Relaxed point defects in Ac3SbAsTe2Cs (P2/m)

Each is one defect in a periodic cell, named by the atoms that it adds and removes. Nearby atoms may have rearranged, and its site needn't be the most stable one. Unless it was free, the lattice is the bulk crystal's, which may come from another functional.

One Te vacancy (Ac18As6Cs6Sb6Te11, charge +2), loosely relaxed in r2SCAN+rVV10:
47
Lattice="8.2203 4.7384 -0.0027 -8.2203 9.4767 0.0027 5.4748 0 16.5966" pbc="T T T"
As -1.381 2.394 1.847
Sb 2.735 4.715 1.95
As -1.335 7.068 1.866
Sb 2.731 9.474 1.931
As -1.38 11.849 1.909
Sb -5.479 9.512 1.965
Ac 5.646 4.862 3.544
Ac -2.542 9.313 3.543
Ac 1.105 2.373 3.654
Ac -2.699 4.769 3.773
Ac 1.282 11.852 3.824
Ac 1.331 7.099 3.853
Te 4.152 7.012 5.594
Te -4.097 7.207 5.598
Te 0.043 4.683 5.696
Te 8.173 4.762 5.692
Te -0.084 9.505 5.706
Cs -1.368 7.087 8.306
Cs 6.842 7.123 8.321
Cs 2.75 9.469 8.283
Cs 2.676 4.817 8.39
Cs -1.28 11.848 8.367
Cs 2.678 14.16 8.373
Te 5.486 4.737 10.91
Te -2.728 9.47 10.905
Te 5.481 9.484 10.907
Te 1.338 7.138 11.036
Te 9.576 7.099 11.015
Te 1.375 11.828 11.056
Ac 4.181 2.364 12.78
Ac 4.171 7.119 12.767
Ac 8.144 9.477 12.834
Ac 4.187 11.84 12.789
Ac 8.147 4.733 12.866
Ac -0.078 9.483 12.879
Sb 2.74 4.743 14.699
Sb 10.968 4.746 14.709
As 6.83 7.109 14.742
Sb 2.746 9.471 14.71
As 6.83 2.369 14.751
As 6.842 11.845 14.757
Ac 5.496 4.759 16.528
Ac 9.538 7.124 16.539
Ac -2.7 9.449 16.514
Ac 1.345 7.093 16.569
Ac 5.509 9.474 16.55
Ac 1.376 11.842 16.586

One As vacancy (Ac18As5Cs6Sb6Te12, charge +3), loosely relaxed in r2SCAN+rVV10:
47
Lattice="8.2203 4.7384 -0.0027 -8.2203 9.4767 0.0027 5.4748 0 16.5966" pbc="T T T"
As -1.355 2.333 1.863
Sb 2.762 4.733 1.895
As -1.365 7.137 1.866
Sb -5.51 9.448 1.919
Sb 2.687 9.512 1.921
Ac -2.608 4.707 3.672
Ac 1.322 2.37 3.815
Ac 1.253 7.119 3.8
Ac 5.418 5.014 3.91
Ac -2.75 9.239 3.866
Ac 1.567 11.818 4.044
Te 4.231 2.358 5.452
Te 8.19 4.693 5.623
Te -0.011 4.731 5.675
Te 4.033 7.25 5.658
Te -0.046 9.514 5.653
Te -3.985 7.001 5.773
Cs 2.725 0.046 8.312
Cs 6.839 2.373 8.301
Cs 2.74 4.714 8.266
Cs 6.843 7.123 8.286
Cs -1.25 7.096 8.368
Cs 2.66 9.465 8.413
Te 5.472 4.739 10.889
Te -2.74 9.475 10.918
Te 5.484 9.481 10.922
Te 1.376 7.086 11.037
Te 9.547 7.128 10.975
Te 1.356 11.848 11.024
Ac 4.121 2.383 12.706
Ac 8.15 4.761 12.771
Ac 4.171 7.1 12.754
Ac -0.059 9.449 12.791
Ac 8.152 9.479 12.836
Ac 4.181 11.842 12.793
As 6.786 2.397 14.684
Sb 2.743 4.738 14.693
Sb 10.958 4.714 14.732
As 6.856 7.07 14.718
Sb 2.748 9.518 14.767
As 6.79 11.855 14.795
Ac 5.556 0.182 16.424
Ac 9.324 2.383 16.41
Ac 5.599 9.261 16.417
Ac 5.453 4.769 16.574
Ac 1.33 7.105 16.559
Ac 9.618 7.102 16.58

One As vacancy (Ac18As5Cs6Sb6Te12, charge +1), loosely relaxed in r2SCAN+rVV10:
47
Lattice="8.2203 4.7384 -0.0027 -8.2203 9.4767 0.0027 5.4748 0 16.5966" pbc="T T T"
Ac -4.116 7.107 0.002
Ac 4.137 7.092 0.009
As -1.346 2.357 1.867
Sb 2.73 4.742 1.907
As -1.364 7.118 1.857
Sb -5.491 9.462 1.913
Sb 2.728 9.482 1.899
Ac -2.623 4.722 3.669
Ac 1.305 2.367 3.797
Ac 5.497 4.862 3.81
Ac 1.262 7.123 3.785
Ac -2.678 9.383 3.772
Ac 1.421 11.823 3.913
Te 4.172 2.36 5.532
Te -4.031 7.067 5.633
Te 4.091 7.172 5.595
Te 0 4.735 5.685
Te 8.208 4.713 5.672
Te -0.024 9.499 5.705
Cs 2.727 0.027 8.297
Cs 6.832 2.379 8.291
Cs 2.746 4.722 8.272
Cs -1.313 7.099 8.326
Cs 6.851 7.108 8.28
Cs 2.705 9.47 8.347
Te 5.476 4.744 10.897
Te -2.739 9.482 10.904
Te 5.489 9.47 10.912
Te 1.361 7.095 11.032
Te 9.548 7.128 10.991
Te 1.347 11.845 11.017
Ac 4.141 2.381 12.754
Ac 8.131 4.759 12.834
Ac 4.164 7.105 12.778
Ac -0.074 9.455 12.823
Ac 4.174 11.844 12.79
Ac 8.14 9.483 12.863
Sb 2.735 4.739 14.681
Sb 10.968 4.717 14.689
Sb 2.739 9.504 14.718
As 6.81 2.364 14.769
As 6.827 7.111 14.755
As 6.802 11.849 14.755
Ac 5.506 0.07 16.526
Ac 9.443 2.38 16.51
Ac 5.538 9.386 16.501
Ac 5.462 4.754 16.591

One As vacancy (Ac18As5Cs6Sb6Te12, charge +2, atomic moments summing to 0.2 μB), loosely relaxed in r2SCAN+rVV10:
47
Lattice="8.2203 4.7384 -0.0027 -8.2203 9.4767 0.0027 5.4748 0 16.5966" pbc="T T T"
As -1.353 2.349 1.864
Sb 2.75 4.733 1.897
As -1.361 7.125 1.866
Sb -5.497 9.462 1.912
Sb 2.708 9.498 1.915
Ac -2.623 4.718 3.685
Ac 1.316 2.371 3.815
Ac 5.475 4.904 3.836
Ac 1.27 7.113 3.8
Ac -2.704 9.351 3.796
Ac 1.457 11.832 3.949
Te 4.189 2.362 5.509
Te 4.083 7.187 5.614
Te -0.009 4.734 5.682
Te 8.201 4.715 5.655
Te -4.029 7.063 5.666
Te -0.026 9.497 5.673
Cs 2.73 0.034 8.306
Cs 6.839 2.372 8.299
Cs 2.743 4.719 8.273
Cs -1.302 7.097 8.339
Cs 6.846 7.116 8.288
Cs 2.697 9.473 8.363
Te 5.475 4.739 10.904
Te -2.741 9.476 10.913
Te 5.486 9.477 10.918
Te 1.363 7.092 11.028
Te 9.549 7.125 10.99
Te 1.351 11.845 11.026
Ac 4.135 2.375 12.735
Ac 8.144 4.756 12.809
Ac 4.165 7.104 12.764
Ac -0.067 9.45 12.813
Ac 8.146 9.482 12.85
Ac 4.177 11.842 12.791
As 6.805 2.371 14.739
Sb 2.742 4.737 14.69
Sb 10.956 4.724 14.714
As 6.832 7.097 14.741
Sb 2.741 9.501 14.733
As 6.8 11.851 14.773
Ac 5.524 0.105 16.49
Ac 9.41 2.376 16.472
Ac 5.557 9.337 16.478
Ac 5.458 4.76 16.584
Ac 1.343 7.106 16.574
Ac 9.609 7.104 16.593

One Sb vacancy (Ac18As6Cs6Sb5Te12, charge +3), relaxed in r2SCAN+rVV10:
47
Lattice="8.2203 4.7384 -0.0027 -8.2203 9.4767 0.0027 5.4748 0 16.5966" pbc="T T T"
As -1.302 2.336 1.863
Sb 2.73 4.683 1.904
As -1.385 7.123 1.86
Sb 2.716 9.533 1.911
As -1.326 11.854 1.861
Ac 5.56 4.74 3.719
Ac -2.696 4.763 3.714
Ac -2.504 9.444 3.744
Ac 1.35 7.083 3.8
Ac 1.156 2.544 3.932
Ac 1.206 11.713 3.91
Te 4.073 2.264 5.414
Te -4.146 7.194 5.469
Te 8.268 4.733 5.618
Te 4.133 7.11 5.572
Te -0.072 4.825 5.745
Te -0.009 9.423 5.757
Cs 2.745 0.004 8.3
Cs 6.819 2.403 8.302
Cs 2.749 4.729 8.293
Cs 6.861 7.093 8.305
Cs 2.781 9.48 8.336
Cs -1.433 7.103 8.371
Te 5.483 4.755 10.912
Te -2.731 9.474 10.924
Te 5.489 9.464 10.929
Te 1.359 7.105 11.035
Te 9.595 7.101 11.025
Te 1.358 11.852 11.035
Ac 4.198 2.377 12.726
Ac 4.182 11.832 12.745
Ac 8.133 4.757 12.832
Ac 4.178 7.113 12.774
Ac 8.147 9.462 12.845
Ac -0.07 9.47 12.875
Sb 2.759 4.705 14.691
Sb 10.98 4.76 14.688
As 6.85 7.101 14.749
As 6.872 2.336 14.817
Sb 2.707 9.486 14.773
As 6.865 11.894 14.824
Ac 9.651 2.477 16.507
Ac 13.622 4.754 16.522
Ac 1.452 6.984 16.499
Ac 5.501 4.715 16.576
Ac 9.547 7.115 16.591
Ac 5.493 9.477 16.559

One Sb vacancy (Ac18As6Cs6Sb5Te12, charge +1), relaxed in r2SCAN+rVV10:
47
Lattice="8.2203 4.7384 -0.0027 -8.2203 9.4767 0.0027 5.4748 0 16.5966" pbc="T T T"
Ac 0.002 4.736 0.004
Ac 4.116 7.105 0.001
Ac -8.187 9.479 0.011
As -1.33 2.353 1.87
Sb 2.728 4.715 1.9
As -1.372 7.119 1.856
Sb 2.734 9.498 1.9
As -1.35 11.848 1.854
Ac -2.669 4.743 3.715
Ac 5.55 4.74 3.71
Ac -2.665 9.471 3.673
Ac 1.281 2.38 3.814
Ac 1.313 7.107 3.798
Ac 1.284 11.841 3.794
Te 4.109 2.326 5.53
Te -4.12 7.152 5.537
Te 4.13 7.109 5.579
Te -0.037 9.5 5.627
Te 0.008 4.724 5.668
Te 8.229 4.733 5.661
Cs 2.734 0.013 8.302
Cs 6.836 2.378 8.291
Cs 2.757 4.718 8.295
Cs -1.377 7.112 8.289
Cs 6.863 7.099 8.308
Cs 2.729 9.484 8.289
Te 5.499 4.722 10.943
Te -2.749 9.492 10.919
Te 5.485 9.482 10.922
Te 1.355 7.099 11.01
Te 9.588 7.098 11.035
Te 1.361 11.861 11.018
Ac 4.175 2.366 12.809
Ac 4.176 7.103 12.784
Ac 4.177 11.856 12.783
Ac 8.159 4.74 12.897
Ac -0.075 9.479 12.86
Ac 8.148 9.473 12.873
Sb 2.73 4.751 14.733
As 6.833 7.106 14.732
Sb 2.731 9.483 14.717
As 6.856 2.337 14.768
Sb 10.986 4.724 14.764
As 6.85 11.877 14.765
Ac 1.368 7.108 16.577
Ac 5.486 9.473 16.591
Ac 1.375 11.846 16.59

One Sb vacancy (Ac18As6Cs6Sb5Te12, charge +2, atomic moments summing to 0.2 μB), loosely relaxed in r2SCAN+rVV10:
47
Lattice="8.2203 4.7384 -0.0027 -8.2203 9.4767 0.0027 5.4748 0 16.5966" pbc="T T T"
As -1.317 2.347 1.865
Sb 2.731 4.702 1.9
As -1.379 7.124 1.857
Sb 2.725 9.511 1.904
As -1.343 11.848 1.856
Ac 5.554 4.741 3.717
Ac -2.681 4.753 3.713
Ac -2.606 9.46 3.698
Ac 1.326 7.096 3.797
Ac 1.253 11.792 3.834
Ac 1.227 2.451 3.861
Te 4.094 2.303 5.484
Te -4.133 7.165 5.509
Te 8.246 4.732 5.637
Te 4.126 7.113 5.57
Te -0.023 4.761 5.701
Te -0.03 9.478 5.673
Cs 2.74 0.005 8.303
Cs 6.83 2.39 8.301
Cs 2.755 4.725 8.3
Cs -1.403 7.109 8.327
Cs 6.859 7.094 8.31
Cs 2.75 9.484 8.312
Te 5.49 4.74 10.923
Te -2.738 9.478 10.92
Te 5.485 9.474 10.92
Te 1.358 7.104 11.029
Te 9.592 7.098 11.037
Te 1.361 11.856 11.031
Ac 4.191 2.371 12.771
Ac 4.182 7.109 12.778
Ac 4.184 11.841 12.763
Ac 8.144 4.747 12.865
Ac -0.075 9.473 12.869
Ac 8.143 9.467 12.858
Sb 2.738 4.74 14.716
Sb 10.989 4.731 14.74
As 6.841 7.103 14.743
Sb 2.721 9.483 14.739
As 6.861 2.34 14.795
As 6.857 11.883 14.794
Ac 5.477 0.008 16.58
Ac 9.617 2.404 16.56
Ac 5.488 4.725 16.585
Ac 1.401 7.062 16.551
Ac 9.571 7.112 16.591
Ac 5.49 9.473 16.57

One Cs vacancy (Ac18As6Cs5Sb6Te12, charge -1), relaxed in r2SCAN+rVV10:
47
Lattice="8.2203 4.7384 -0.0027 -8.2203 9.4767 0.0027 5.4748 0 16.5966" pbc="T T T"
Ac -8.216 9.476 0.002
As -1.356 2.37 1.847
As -1.365 7.115 1.846
Sb 2.734 4.732 1.883
Sb -5.481 9.474 1.905
Sb 2.726 9.483 1.885
As -1.355 11.832 1.852
Ac -2.665 4.73 3.733
Ac 5.557 4.745 3.72
Ac -2.655 9.475 3.723
Ac 1.284 2.371 3.819
Ac 1.289 7.096 3.816
Ac 1.286 11.852 3.819
Te 4.116 7.093 5.537
Te 4.121 2.364 5.569
Te -4.109 7.123 5.586
Te -0.02 4.719 5.679
Te 8.192 4.753 5.659
Te -0.009 9.477 5.719
Cs 6.851 2.474 8.286
Cs 2.737 4.737 8.287
Cs 10.848 4.814 8.294
Cs -1.373 7.001 8.292
Cs 2.847 9.402 8.283
Te 5.498 4.759 10.905
Te -2.732 9.474 10.859
Te 5.502 9.463 10.919
Te 1.351 7.115 11.017
Te 9.583 7.119 11.041
Te 1.364 11.833 10.993
Ac 4.189 2.379 12.764
Ac 8.144 4.746 12.847
Ac 4.191 7.108 12.761
Ac 4.188 11.84 12.76
Ac -0.087 9.483 12.861
Ac 8.141 9.469 12.858
As 6.841 2.362 14.735
Sb 2.749 4.746 14.695
Sb 10.973 4.733 14.691
As 6.834 7.104 14.732
Sb 2.739 9.479 14.678
As 6.833 11.859 14.726
Ac 5.476 4.74 16.59
Ac 1.365 7.111 16.582
Ac 9.588 7.109 16.585
Ac 5.472 9.477 16.58
Ac 1.368 11.841 16.592

One Ac vacancy (Ac17As6Cs6Sb6Te12, charge -3), relaxed in r2SCAN+rVV10:
47
Lattice="8.2203 4.7384 -0.0027 -8.2203 9.4767 0.0027 5.4748 0 16.5966" pbc="T T T"
Ac -4.09 7.174 0.02
Ac -0.045 9.544 0.04
As -1.352 2.36 1.856
Sb 2.7 4.76 1.904
As -1.354 7.109 1.866
Sb -5.477 9.479 1.901
Sb 2.773 9.466 1.889
As -1.132 11.834 2.002
Ac 5.561 4.664 3.597
Ac -2.648 9.54 3.626
Ac 1.355 2.354 3.708
Ac -2.645 4.732 3.702
Ac 1.325 7.101 3.783
Ac 1.375 11.879 3.833
Te 4.129 2.372 5.592
Te -3.992 7.114 5.632
Te 4.154 7.089 5.571
Te 0.011 4.713 5.682
Te 8.186 4.783 5.696
Te -0.007 9.469 5.718
Cs 2.727 4.745 8.294
Cs -1.33 7.085 8.311
Cs 6.807 7.126 8.278
Cs -5.48 9.473 8.298
Cs 2.754 9.464 8.295
Cs -1.371 11.844 8.295
Te 5.484 4.743 10.865
Te -2.711 9.426 10.887
Te 5.468 9.498 10.903
Te 1.326 7.12 11.021
Te 9.47 7.096 10.958
Te 1.35 11.84 10.996
Ac 4.108 2.332 12.753
Ac 4.157 7.11 12.803
Ac 8.12 9.478 12.886
Ac 4.125 11.858 12.879
Ac 8.123 4.673 12.962
Ac -0.086 9.55 12.989
As 6.612 2.375 14.588
Sb 2.705 4.744 14.699
Sb 10.954 4.734 14.688
As 6.834 7.098 14.722
Sb 2.779 9.449 14.682
As 6.833 11.848 14.732
Ac 5.478 0.003 16.59
Ac 5.524 4.677 16.551
Ac 9.567 7.037 16.572

One Ac vacancy (Ac17As6Cs6Sb6Te12, charge -2, atomic moments summing to 0.5 μB), relaxed in r2SCAN+rVV10:
47
Lattice="8.2203 4.7384 -0.0027 -8.2203 9.4767 0.0027 5.4748 0 16.5966" pbc="T T T"
Ac -4.085 7.15 0.013
Ac -0.029 9.547 0.046
As -1.344 2.36 1.854
Sb 2.735 4.727 1.872
As -1.347 7.107 1.859
Sb -5.449 9.505 1.873
Sb 2.77 9.467 1.899
As -1.104 11.846 2
Ac 5.591 4.667 3.61
Ac -2.613 9.544 3.633
Ac 1.346 2.36 3.731
Ac -2.637 4.728 3.703
Ac 1.322 7.078 3.779
Ac 1.39 11.884 3.848
Te 4.138 2.371 5.576
Te -3.974 7.126 5.615
Te 4.149 7.08 5.555
Te 0.014 4.714 5.687
Te 8.208 4.776 5.698
Te 0.032 9.466 5.693
Cs 2.716 4.738 8.29
Cs -1.32 7.093 8.309
Cs 6.8 7.118 8.274
Cs -5.482 9.474 8.296
Cs 2.762 9.472 8.296
Cs -1.371 11.844 8.293
Te 5.446 4.745 10.892
Te -2.73 9.434 10.892
Te 5.463 9.495 10.906
Te 1.33 7.129 11.035
Te 9.453 7.084 10.974
Te 1.342 11.841 11.012
Ac 4.088 2.329 12.74
Ac 4.155 7.132 12.81
Ac 8.116 9.482 12.886
Ac 4.132 11.851 12.859
Ac 8.091 4.668 12.956
Ac -0.111 9.545 12.977
As 6.582 2.363 14.587
Sb 2.708 4.745 14.688
Sb 10.929 4.706 14.716
As 6.825 7.102 14.728
Sb 2.743 9.485 14.717
As 6.823 11.85 14.733
Ac 5.506 4.669 16.541
Ac 9.564 7.062 16.574
Ac -2.743 9.477 16.594

One interstitial Te atom (Ac18As6Cs6Sb6Te13, charge -2), loosely relaxed in r2SCAN+rVV10:
49
Lattice="8.2203 4.7384 -0.0027 -8.2203 9.4767 0.0027 5.4748 0 16.5966" pbc="T T T"
Ac -0.04 0.129 0.016
Ac 4.139 2.387 0.031
Ac -3.959 7.112 0.036
Te 1.291 11.621 0.877
As -1.328 2.404 1.896
Sb 2.678 4.769 1.898
As -1.355 7.058 1.961
Sb 2.907 9.187 2.026
Sb -5.411 9.672 1.999
As -1.722 11.987 2.034
Ac 1.314 2.397 3.833
Ac -2.648 4.715 3.792
Ac 5.504 4.8 3.755
Ac -2.679 9.595 3.752
Ac 1.314 7.086 3.869
Ac 1.353 11.886 3.966
Te 4.097 2.431 5.692
Te 8.178 4.8 5.737
Te -4.035 7.145 5.658
Te 4.101 7.133 5.736
Te -0.019 9.482 5.747
Te 0.015 4.723 5.788
Cs 2.717 0.04 8.276
Cs 6.841 2.397 8.273
Cs 2.738 4.738 8.322
Cs -1.356 7.115 8.312
Cs 6.862 7.091 8.311
Cs 2.731 9.521 8.298
Te -2.759 9.519 10.836
Te 5.492 4.72 10.891
Te 1.396 7.111 10.94
Te 5.476 9.438 10.856
Te 1.349 11.87 10.915
Te 9.582 7.105 10.98
Ac 4.161 7.091 12.749
Ac 4.192 11.847 12.741
Ac 4.168 2.356 12.778
Ac 8.167 4.712 12.849
Ac -0.086 9.485 12.828
Ac 8.135 9.51 12.834
As -1.378 7.15 14.267
As 6.856 7.027 14.648
Sb 2.724 9.482 14.629
As 6.833 2.394 14.684
Sb 2.756 4.729 14.669
Sb 10.973 4.72 14.654
Ac 5.392 9.078 16.514
Ac 5.489 4.653 16.595
Ac 9.613 7.073 16.588

One interstitial As atom (Ac18As7Cs6Sb6Te12, charge +1), loosely relaxed in r2SCAN+rVV10:
49
Lattice="8.2203 4.7384 -0.0027 -8.2203 9.4767 0.0027 5.4748 0 16.5966" pbc="T T T"
Ac 0.057 4.692 0.002
Ac 8.051 4.853 0.043
Ac -0.063 9.427 0.059
As 1.842 11.896 0.621
As -1.398 2.39 1.895
Sb 2.724 4.74 1.927
Sb 2.767 9.418 1.89
Sb -5.515 9.532 1.86
As -1.607 11.826 1.939
As -1.241 7.094 1.968
Ac -2.669 4.749 3.771
Ac 5.492 4.717 3.772
Ac -2.707 9.472 3.781
Ac 1.179 11.84 3.797
Ac 1.243 2.389 3.854
Ac 1.325 7.09 3.895
Te 4.052 2.346 5.626
Te -4.196 7.091 5.563
Te 4.127 7.129 5.636
Te -0.027 4.738 5.725
Te 8.184 4.732 5.697
Te -0.038 9.479 5.707
Cs 6.819 2.368 8.286
Cs 2.699 4.751 8.323
Cs -1.394 7.091 8.295
Cs 6.844 7.112 8.312
Cs 2.719 9.47 8.326
Cs 2.73 14.196 8.304
Te 5.471 4.731 10.875
Te -2.682 9.452 10.89
Te 5.524 9.502 10.924
Te 9.557 7.089 11.011
Te 1.314 11.851 11.003
Te 1.332 7.109 11.059
Ac 4.187 2.333 12.723
Ac 4.199 7.109 12.743
Ac 4.108 11.875 12.706
Ac 8.095 4.744 12.865
Ac 8.176 9.431 12.891
Ac -0.065 9.512 12.9
Sb 2.83 4.656 14.641
Sb 10.916 4.745 14.642
Sb 2.8 9.533 14.638
As 6.793 2.35 14.737
As 6.807 7.107 14.747
As 6.811 11.864 14.736
Ac 9.581 2.395 16.582
Ac 1.878 7.075 16.559
Ac 9.57 7.093 16.579

One interstitial As atom (Ac18As7Cs6Sb6Te12, charge +3), relaxed in r2SCAN+rVV10:
49
Lattice="8.2203 4.7384 -0.0027 -8.2203 9.4767 0.0027 5.4748 0 16.5966" pbc="T T T"
Ac -0.024 4.715 0.02
Ac -4.086 7.087 0.059
As 1.034 11.795 0.817
As -1.28 11.829 1.723
As -1.431 2.435 1.919
Sb 2.74 4.745 1.931
As -1.441 7.017 1.934
Sb 2.601 9.388 1.921
Sb -5.478 9.618 1.923
Ac -2.733 4.725 3.807
Ac 5.514 4.839 3.807
Ac -2.685 9.411 3.798
Ac 1.296 2.412 3.896
Ac 1.22 7.045 3.907
Ac 1.334 11.893 3.994
Te 4.16 2.371 5.55
Te 4.044 7.107 5.62
Te -0.104 4.721 5.744
Te 8.179 4.767 5.742
Te -4.097 7.121 5.663
Te -0.027 9.492 5.715
Cs 2.73 0.034 8.325
Cs 6.783 2.347 8.318
Cs 2.67 4.741 8.307
Cs 6.77 7.134 8.329
Cs -1.395 7.109 8.362
Cs 2.704 9.441 8.363
Te 5.435 4.741 10.872
Te 9.525 7.122 10.99
Te -2.786 9.438 10.973
Te 5.456 9.501 10.986
Te 1.29 11.818 10.998
Te 1.225 7.101 11.114
Ac 4.119 2.4 12.72
Ac 4.091 7.074 12.724
Ac 8.098 4.743 12.795
Ac 4.043 11.831 12.772
Ac 8.124 9.378 12.873
Ac -0.127 9.547 12.859
As 6.814 2.435 14.709
Sb 2.715 4.747 14.735
Sb 10.918 4.78 14.668
As 6.81 7.017 14.706
Sb 2.66 9.443 14.709
As 6.65 11.792 14.923
Ac 9.526 2.414 16.507
Ac 5.326 9.009 16.523
Ac 5.366 0.408 16.581
Ac 9.539 7.087 16.572

One interstitial As atom (Ac18As7Cs6Sb6Te12, charge -1), loosely relaxed in r2SCAN+rVV10:
49
Lattice="8.2203 4.7384 -0.0027 -8.2203 9.4767 0.0027 5.4748 0 16.5966" pbc="T T T"
Ac -0.014 0.136 0.021
Ac 4.06 2.43 0.014
Ac 4.067 7.184 0.071
Ac -0.051 5.004 0.152
As -2.056 6.76 1.797
As -1.335 11.92 1.808
As -1.351 2.388 1.912
Sb -5.484 9.502 1.906
Sb 2.788 9.512 1.948
Sb 2.763 4.765 2.002
As 0.167 7.897 1.969
Ac -2.478 9.349 3.581
Ac 5.631 4.674 3.719
Ac 1.341 2.351 3.829
Ac 1.327 11.8 3.791
Ac -2.72 4.635 3.857
Ac 1.604 7.008 4.323
Te 4.194 2.285 5.522
Te -4.071 7.137 5.611
Te 8.274 4.705 5.696
Te -0.011 4.653 5.824
Te 0.034 9.505 5.826
Te 4.407 6.995 5.876
Cs 2.754 0.044 8.247
Cs 6.791 2.436 8.274
Cs -1.415 7.143 8.32
Cs 2.784 9.557 8.336
Cs 2.789 4.644 8.37
Cs 7.033 7.054 8.46
Te 5.484 4.776 10.947
Te 5.471 9.526 10.909
Te -2.799 9.57 10.863
Te 1.342 7.171 10.966
Te 1.297 11.966 10.955
Te 9.631 7.125 11.062
Ac 4.102 11.941 12.725
Ac 4.141 7.16 12.792
Ac 8.155 9.522 12.828
Ac -0.133 9.59 12.807
Ac 4.188 2.441 12.869
Ac 8.107 4.821 12.941
As -1.432 7.258 14.579
Sb 2.645 9.555 14.622
As 6.832 2.453 14.746
Sb 2.727 4.787 14.679
Sb 10.947 4.804 14.722
As 6.806 7.204 14.652
Ac 5.444 9.743 16.341
Ac 1.136 7.14 16.468

One interstitial Sb atom (Ac18As6Cs6Sb7Te12, charge +1), loosely relaxed in r2SCAN+rVV10:
49
Lattice="8.2203 4.7384 -0.0027 -8.2203 9.4767 0.0027 5.4748 0 16.5966" pbc="T T T"
Ac 0.097 9.44 0.049
Ac 4.173 7.013 0.096
Ac -4.065 7.121 0.102
Ac -3.903 11.823 0.155
Ac -0.025 14.063 0.151
Ac 0.056 4.866 0.38
Sb -5.427 9.446 1.95
As -1.29 2.332 1.961
Sb 2.863 4.683 2.027
As -1.328 7.155 1.985
Sb 2.807 9.448 1.956
As -1.287 11.801 1.982
Ac -2.634 4.703 3.803
Ac -2.629 9.447 3.847
Ac 1.379 2.303 3.884
Ac 5.633 4.715 3.87
Ac 1.379 7.1 3.895
Ac 1.394 11.798 3.904
Te 4.155 7.102 5.647
Te 4.182 2.342 5.681
Te 0.058 4.689 5.671
Te -4.025 7.062 5.681
Te 8.304 4.686 5.765
Te 0.058 9.432 5.756
Cs 6.831 7.131 8.242
Cs 2.731 4.735 8.265
Cs -1.224 6.95 8.324
Cs -1.253 11.759 8.332
Cs 2.788 14.138 8.33
Cs 2.794 9.453 8.376
Te 5.521 4.706 10.66
Te -2.577 9.245 10.824
Te 9.412 7.111 10.875
Te 5.553 9.417 10.958
Te 1.515 7.011 11.052
Te 1.397 11.825 11.094
Ac 4.044 2.113 12.349
Ac 8.133 4.787 12.819
Ac 4.347 7.011 12.822
Ac 0.052 9.312 12.817
Ac 4.221 11.77 12.837
Ac 8.177 9.456 12.901
As 5.277 4.155 14.063
Sb 11.007 4.712 14.678
Sb 2.804 9.417 14.742
Sb 2.8 4.636 14.819
As 7.012 7.248 14.842
As 6.932 11.812 14.782
Sb 6.85 2.215 14.863

One interstitial Sb atom (Ac18As6Cs6Sb7Te12, charge +3), relaxed in r2SCAN+rVV10:
49
Lattice="8.2203 4.7384 -0.0027 -8.2203 9.4767 0.0027 5.4748 0 16.5966" pbc="T T T"
Ac -3.911 7.058 0.006
Sb 1.111 11.864 0.874
As -1.392 11.858 1.823
As -1.391 2.457 1.902
Sb 2.775 4.738 1.913
As -1.361 7.025 1.911
Sb 2.68 9.407 1.937
Sb -5.472 9.576 1.903
Ac -2.666 4.73 3.801
Ac 5.556 4.808 3.775
Ac -2.62 9.434 3.761
Ac 1.331 2.418 3.87
Ac 1.293 7.042 3.884
Ac 1.396 11.873 4.166
Te 4.185 2.351 5.537
Te 4.099 7.116 5.596
Te -0.037 4.726 5.726
Te 8.203 4.807 5.75
Te -3.999 7.131 5.686
Te -0.002 9.439 5.74
Cs 2.78 0.038 8.326
Cs 2.725 4.739 8.272
Cs 6.807 7.161 8.312
Cs -1.4 11.816 8.308
Cs -1.326 7.082 8.369
Cs 2.765 9.422 8.357
Te 5.479 4.739 10.838
Te -2.717 9.439 10.934
Te 9.574 7.13 10.958
Te 5.506 9.497 10.958
Te 1.35 11.805 10.977
Te 1.308 7.095 11.071
Ac 4.163 2.385 12.665
Ac 8.152 4.737 12.744
Ac 4.154 7.074 12.688
Ac 4.116 11.841 12.75
Ac 8.175 9.403 12.844
Ac -0.077 9.515 12.845
Sb 10.938 4.781 14.634
As 6.868 2.452 14.672
Sb 2.793 4.714 14.694
As 6.867 7.012 14.676
Sb 2.728 9.451 14.682
As 6.763 11.806 14.783
Ac 5.353 0.505 16.505
Ac 9.586 2.414 16.499
Ac 5.405 8.991 16.472
Ac 5.528 4.722 16.585
Ac 9.57 7.088 16.559

One interstitial Sb atom (Ac18As6Cs6Sb7Te12, charge -1), loosely relaxed in r2SCAN+rVV10:
49
Lattice="8.2203 4.7384 -0.0027 -8.2203 9.4767 0.0027 5.4748 0 16.5966" pbc="T T T"
Ac 4.223 7.071 0.009
Ac -3.872 7.227 0.121
Ac -3.921 11.752 0.139
As -1.292 6.678 1.837
Sb 2.824 9.487 1.821
As -1.347 12.328 1.813
As -1.324 2.381 1.873
Sb 2.772 4.74 1.915
Sb -1.466 9.522 1.998
Sb -5.532 9.451 2.065
Ac 1.169 7.209 3.707
Ac 1.056 11.677 3.704
Ac 1.251 2.417 3.802
Ac -2.701 4.664 3.766
Ac 5.542 4.845 3.783
Ac -3.185 9.414 4.527
Te 4 7.116 5.619
Te 8.275 4.71 5.683
Te -0.015 4.799 5.692
Te 3.98 2.639 5.826
Te 3.83 11.515 5.772
Te -0.137 9.429 5.873
Cs 6.933 2.451 8.33
Cs 10.943 4.73 8.346
Cs 6.865 7.101 8.252
Cs 2.678 4.866 8.38
Cs -1.392 7.008 8.353
Cs 2.667 9.325 8.404
Te 5.557 4.727 10.893
Te 5.567 9.432 10.913
Te -2.635 9.504 10.867
Te 1.399 7.095 11.04
Te 9.65 7.098 10.974
Te 1.462 11.844 10.985
Ac 4.246 2.363 12.796
Ac 4.242 7.072 12.779
Ac 8.268 9.465 12.831
Ac 4.287 11.872 12.755
Ac 8.244 4.706 12.859
Ac 0.03 9.512 12.879
As 6.976 7.012 14.628
As -1.224 7.204 14.637
Sb 2.876 9.491 14.579
As 6.931 2.364 14.681
Sb 2.8 4.74 14.689
Sb 11.043 4.707 14.682
Ac 5.861 9.488 16.172
Ac 5.588 4.669 16.539
Ac -2.606 9.542 16.545
